Relaxed structures: P63/mmc C(0001) on Pnma PtSi(101)

12 cells of C(0001) on 2 of PtSi(101), with [1-210] along [010]; the film is strained by −2.1% and −4.0% in the plane and −0.9% along its normal. The learned potential PET-MAD placed the film on the substrate, for up to three pairs of terminations. DFT then relaxed up to 6 Å on each side of the interface, with the rest of the substrate held and the rest of the film rigid, and the same atoms of each slab alone.

The strained slab of P63/mmc C(0001) alone (C96), relaxed in r2SCAN+rVV10:
96
Lattice="7.2123 0 0 0 8.1648 0 0 0 24" pbc="T T F"
C 4.923 0.249 7.018
C 0.116 0.251 7.019
C 2.52 0.254 7.019
C 1.319 7.734 6.989
C 3.72 7.732 6.991
C 6.126 7.733 6.99
C 1.312 6.367 7.093
C 3.72 6.364 7.095
C 6.124 6.366 7.095
C 0.117 1.609 7.198
C 2.519 1.612 7.2
C 4.924 1.608 7.2
C 0.112 5.689 7.204
C 2.514 5.694 7.204
C 4.923 5.69 7.202
C 1.316 2.283 7.311
C 3.723 2.282 7.308
C 6.126 2.281 7.309
C 3.718 3.649 7.411
C 6.123 3.649 7.41
C 1.318 3.65 7.411
C 0.114 4.329 7.38
C 2.519 4.334 7.38
C 4.92 4.331 7.381
C 0.122 7.284 10.422
C 2.528 7.287 10.422
C 4.933 7.286 10.423
C 1.324 7.964 10.419
C 3.73 7.966 10.418
C 6.134 7.967 10.418
C 1.325 1.164 10.526
C 3.73 1.165 10.526
C 6.133 1.166 10.526
C 0.124 5.921 10.54
C 2.528 5.923 10.541
C 4.932 5.923 10.54
C 0.123 1.84 10.611
C 2.527 1.839 10.612
C 4.931 1.841 10.611
C 1.326 5.248 10.625
C 3.73 5.248 10.625
C 6.134 5.246 10.626
C 0.124 3.204 10.726
C 2.527 3.202 10.726
C 4.931 3.205 10.726
C 1.326 3.883 10.73
C 3.728 3.884 10.729
C 6.134 3.882 10.729
C 0.14 0.364 13.956
C 2.544 0.364 13.956
C 4.948 0.364 13.956
C 0.139 1.731 13.956
C 2.543 1.731 13.956
C 4.947 1.731 13.956
C 1.342 2.406 13.956
C 3.746 2.406 13.956
C 6.15 2.406 13.956
C 1.341 3.772 13.956
C 3.745 3.772 13.956
C 6.149 3.772 13.956
C 0.14 4.447 13.956
C 2.544 4.447 13.956
C 4.948 4.447 13.956
C 0.139 5.813 13.956
C 2.543 5.813 13.956
C 4.947 5.813 13.956
C 1.342 6.488 13.956
C 3.746 6.488 13.956
C 6.15 6.488 13.956
C 1.341 7.854 13.956
C 3.745 7.854 13.956
C 6.149 7.854 13.956
C 1.313 1.088 17.493
C 3.717 1.088 17.493
C 6.121 1.088 17.493
C 0.111 1.763 17.495
C 2.515 1.763 17.495
C 4.919 1.763 17.495
C 0.111 3.129 17.493
C 2.515 3.129 17.493
C 4.919 3.129 17.493
C 1.313 3.804 17.495
C 3.717 3.804 17.495
C 6.121 3.804 17.495
C 1.313 5.17 17.493
C 3.717 5.17 17.493
C 6.121 5.17 17.493
C 0.111 5.845 17.495
C 2.515 5.845 17.495
C 4.919 5.845 17.495
C 0.111 7.212 17.493
C 2.515 7.212 17.493
C 4.919 7.212 17.493
C 1.313 7.886 17.495
C 3.717 7.886 17.495
C 6.121 7.886 17.495
